Relaxed crystal structures

CuSe2Br (P21/c), relaxed in HSE06+D3:
{"group": "P2_1/c", "cell": {"a": 7.869, "b": 4.49, "c": 11.783, "beta": 116.37}, "sites": [["Cu", "4e", 0.1863, 0.1252, 0.2509], ["Se", "4e", 0.299, 0.0078, 0.6511], ["Se", "4e", 0.4314, 0.7389, 0.8464], ["Br", "4e", 0.1016, 0.1231, 0.8994]]}

InSeBr (R3m), relaxed in HSE06+D3:
{"group": "R3m", "cell": {"a": 3.909, "c": 18.474}, "sites": [["In", "3a", 0, 0, 0], ["Se", "3a", 0, 0, 0.2621], ["Br", "3a", 0, 0, 0.764]]}

CuSbSe2 (Pnma), relaxed in HSE06+D3:
{"group": "Pnma", "cell": {"a": 6.627, "b": 4.077, "c": 12.972}, "sites": [["Cu", "4c", 1.061, 0.75, 0.1875], ["Sb", "4c", 0.248, 0.25, 0.0269], ["Se", "4c", 0.8891, 0.25, 0.1233], ["Se", "4c", 0.4155, 0.75, 0.143]]}

CuSbSe2 (Pnma), relaxed in HSE06+D3:
{"group": "Pnma", "cell": {"a": 6.234, "b": 3.942, "c": 14.779}, "sites": [["Cu", "4c", 0.7481, 0.75, 0.1696], ["Sb", "4c", 0.2227, 0.25, 0.0598], ["Se", "4c", 0.6257, 0.25, 0.0919], ["Se", "4c", 0.1301, 0.75, 0.1758]]}

ScSeBr (Pmmn), relaxed in HSE06+D3:
{"group": "Pmmn", "origin": 2, "cell": {"a": 3.775, "b": 5.316, "c": 7.611}, "sites": [["Sc", "2b", 0.25, 0.75, 0.1358], ["Se", "2a", 0.25, 0.25, 0.1135], ["Br", "2a", 0.25, 0.25, 0.6232]]}

Pb3Se2Br2 (R-3m), relaxed in HSE06+D3:
{"group": "R-3m", "cell": {"a": 4.315, "c": 39.518}, "sites": [["Pb", "3a", 0, 0, 0], ["Pb", "6c", 0, 0, 0.4222], ["Se", "6c", 0, 0, 0.2891], ["Br", "6c", 0, 0, 0.1315]]}

SnBr2 (P-3m1), relaxed in HSE06+D3:
{"group": "P-3m1", "cell": {"a": 4.3, "c": 6.186}, "sites": [["Sn", "1a", 0, 0, 0], ["Br", "2d", "1/3", "2/3", 0.2666]]}

Zn3Se2Br2 (Pmc21), relaxed in HSE06+D3:
{"group": "Pmc2_1", "cell": {"a": 3.923, "b": 13.719, "c": 6.498}, "sites": [["Zn", "2a", 0, 0.083, 0], ["Zn", "2b", 0.5, 0.1694, 0.4998], ["Zn", "2b", 0.5, 0.3328, 0.0131], ["Se", "2a", 0, 0.0839, 0.3744], ["Se", "2b", 0.5, 0.1688, 0.875], ["Br", "2b", 0.5, 0.3373, 0.3854], ["Br", "2a", 0, 0.4193, 0.8871]]}

Hg3Se2Br2 (Pmc21), relaxed in HSE06+D3:
{"group": "Pmc2_1", "cell": {"a": 4.257, "b": 14.297, "c": 6.986}, "sites": [["Hg", "2a", 0, 0.0804, 0], ["Hg", "2b", 0.5, 0.1768, 0.5139], ["Hg", "2b", 0.5, 0.3444, 0.0256], ["Se", "2a", 0, 0.0919, 0.3789], ["Se", "2b", 0.5, 0.1733, 0.8879], ["Br", "2b", 0.5, 0.3547, 0.3989], ["Br", "2a", 0, 0.4249, 0.8683]]}

InSeBr (Pmmn), relaxed in HSE06+D3:
{"group": "Pmmn", "origin": 2, "cell": {"a": 3.829, "b": 5.558, "c": 7.535}, "sites": [["In", "2b", 0.25, 0.75, 0.1358], ["Se", "2a", 0.25, 0.25, 0.1117], ["Br", "2a", 0.25, 0.25, 0.6124]]}

LuSeBr (Pmmn), relaxed in HSE06+D3:
{"group": "Pmmn", "origin": 2, "cell": {"a": 3.969, "b": 5.506, "c": 7.715}, "sites": [["Lu", "2b", 0.25, 0.75, 0.1438], ["Se", "2a", 0.25, 0.25, 0.1115], ["Br", "2a", 0.25, 0.25, 0.6117]]}

ScSeBr (P21/m), relaxed in HSE06+D3:
{"group": "P2_1/m", "cell": {"a": 6.625, "b": 3.799, "c": 6.039, "beta": 89.67}, "sites": [["Sc", "2e", 0.774, 0.25, 0.0087], ["Se", "2e", 0.0842, 0.25, 0.7455], ["Br", "2e", 0.4187, 0.25, 0.2491]]}

ScSeBr (Cmcm), relaxed in HSE06+D3:
{"group": "Cmcm", "cell": {"a": 3.762, "b": 16.121, "c": 5.333}, "sites": [["Sc", "4c", 0, 0.3132, 0.25], ["Se", "4c", 0, 0.6952, 0.25], ["Br", "4c", 0, 0.927, 0.25]]}
